Relaxed surfaces of AgAlTe2 (I-42d)

Miller indices refer to the conventional cell with roughly a = 6.4 Å, c = 12.1 Å. A slab's termination, or an adsorbate's site, needn't be the most stable one. Unless it was free, the lattice is the bulk crystal's, which may come from another functional.

A (101) slab (6 Ag, 6 Al and 12 Te atoms), relaxed in r2SCAN with the first 11 atoms held:
24
Lattice="6.3788 0 0 -3.1894 6.8302 0 0 0 30.4937" pbc="T T F"
Al 0 1.181 11.43
Te 1.595 5.997 12.012
Ag 3.189 3.852 12.841
Te 1.455 1.772 13.546
Ag 0 6.522 14.251
Te -1.595 4.377 15.079
Al 0 2.362 15.661
Te 4.923 0.283 16.366
Al 3.189 5.033 17.071
Te 1.595 3.018 17.653
Ag 3.189 0.873 18.481
Te 0.966 4.661 7.59
Ag 3.03 6.11 8.28
Ag 2.821 3.256 9.017
Te 1.731 0.64 9.503
Al 0.09 5.331 9.931
Te -1.429 3.298 10.741
Te -1.742 5.612 19.182
Ag 0.152 3.684 19.973
Te 4.9 1.458 20.616
Al 3.194 6.163 21.323
Al 2.759 1.906 21.957
Te 1.673 4.222 22.239
Te 1.615 0.039 23.225

A (110) slab (6 Ag, 6 Al and 12 Te atoms), relaxed in r2SCAN:
24
Lattice="7.5382 0 0 -2.1405 7.2279 0 0 0 25.873" pbc="T T F"
Te -0.917 6.207 6.723
Te 3.934 2.89 7.404
Ag 3.311 0.183 7.993
Al 6.194 4.075 7.983
Ag -1.843 6.88 9.22
Te 0.232 2.612 9.439
Al 2.689 3.589 9.59
Te 2.922 6.218 9.756
Ag -1.035 3.57 11.747
Te 3.87 2.613 11.752
Te -0.794 6.379 11.818
Al 1.716 7.204 11.881
Al -2.053 7.204 13.992
Te 0.101 2.613 14.121
Ag 2.734 3.57 14.126
Te 2.975 6.379 14.055
Te -0.847 6.218 16.117
Al 6.458 3.589 16.283
Te 4.001 2.612 16.434
Ag 1.926 6.88 16.653
Ag 7.08 0.183 17.88
Al 2.424 4.075 17.89
Te 0.165 2.89 18.469
Te 2.852 6.207 19.15

A (102) slab (10 Ag, 10 Al and 20 Te atoms), relaxed in r2SCAN with the first 8 atoms held:
40
Lattice="6.3788 0 0 0 17.5691 0 0 0 23.3629" pbc="T T F"
Te 4.784 15.235 11.586
Te 4.923 1.957 11.681
Al 0 4.153 11.681
Ag 0 8.545 11.681
Te 4.645 10.741 11.681
Ag 0 12.937 11.681
Al 0 17.33 11.681
Te 4.784 6.248 11.777
Te 4.649 2.386 6.778
Te 4.924 6.565 7.044
Te 4.384 15.368 7.129
Te 4.679 10.749 7.387
Ag 5.684 0.09 7.935
Al 5.83 4.271 7.9
Ag 5.823 13.257 7.984
Al 5.952 8.656 8.136
Ag 3.527 1.879 9.25
Ag 3.355 6.258 9.373
Al 3.221 15.292 9.38
Te 1.47 4.151 9.491
Te 1.732 8.634 9.485
Al 3.148 10.903 9.51
Te 1.721 13.067 9.489
Te 1.575 17.376 9.565
Te 1.575 4.107 13.798
Te 1.721 8.415 13.873
Al 3.148 10.579 13.852
Te 1.732 12.849 13.878
Te 1.47 17.331 13.872
Al 3.221 6.19 13.983
Ag 3.355 15.224 13.99
Ag 3.527 2.034 14.112
Al 5.952 12.826 15.226
Ag 5.684 3.823 15.428
Ag 5.823 8.225 15.379
Al 5.83 17.211 15.463
Te 4.679 10.734 15.976
Te 4.384 6.115 16.234
Te 4.924 14.917 16.319
Te 4.649 1.528 16.585

A (211) slab (8 Ag, 8 Al and 16 Te atoms), relaxed in r2SCAN with the first 12 atoms held:
32
Lattice="7.5382 0 0 -0.5583 11.7426 0 0 0 25.2187" pbc="T T F"
Ag 2.141 6.673 10.67
Te 7.061 7.618 10.957
Al 1.07 2.47 11.364
Te 6.108 3.27 11.59
Al 6.98 10.01 12.059
Te 4.48 10.734 12.466
Ag 5.91 5.807 12.753
Te 3.291 6.676 13.221
Ag 4.839 1.604 13.447
Te 2.221 2.549 13.733
Al 3.211 9.144 14.141
Te 0.71 9.943 14.367
Te 5.697 5.238 7.633
Te 4.638 1.097 7.742
Ag 0.665 5.552 8.501
Te 3.051 8.436 8.644
Ag 6.794 0.315 8.975
Al 4.94 3.194 9.184
Al 5.108 7.179 9.24
Te 2.445 3.974 9.76
Ag 3.593 10.955 9.762
Te 0.785 11.695 10.528
Al 2.195 4.921 14.863
Te 7.209 5.664 15.301
Ag 6.446 8.321 15.639
Ag 1.631 0.669 15.797
Te 6.225 1.413 15.947
Al 5.515 3.868 16.098
Te 4.059 9.168 16.612
Al 4.209 0.004 16.937
Te 3.427 4.825 17.125
Te 2.384 0.714 18.402
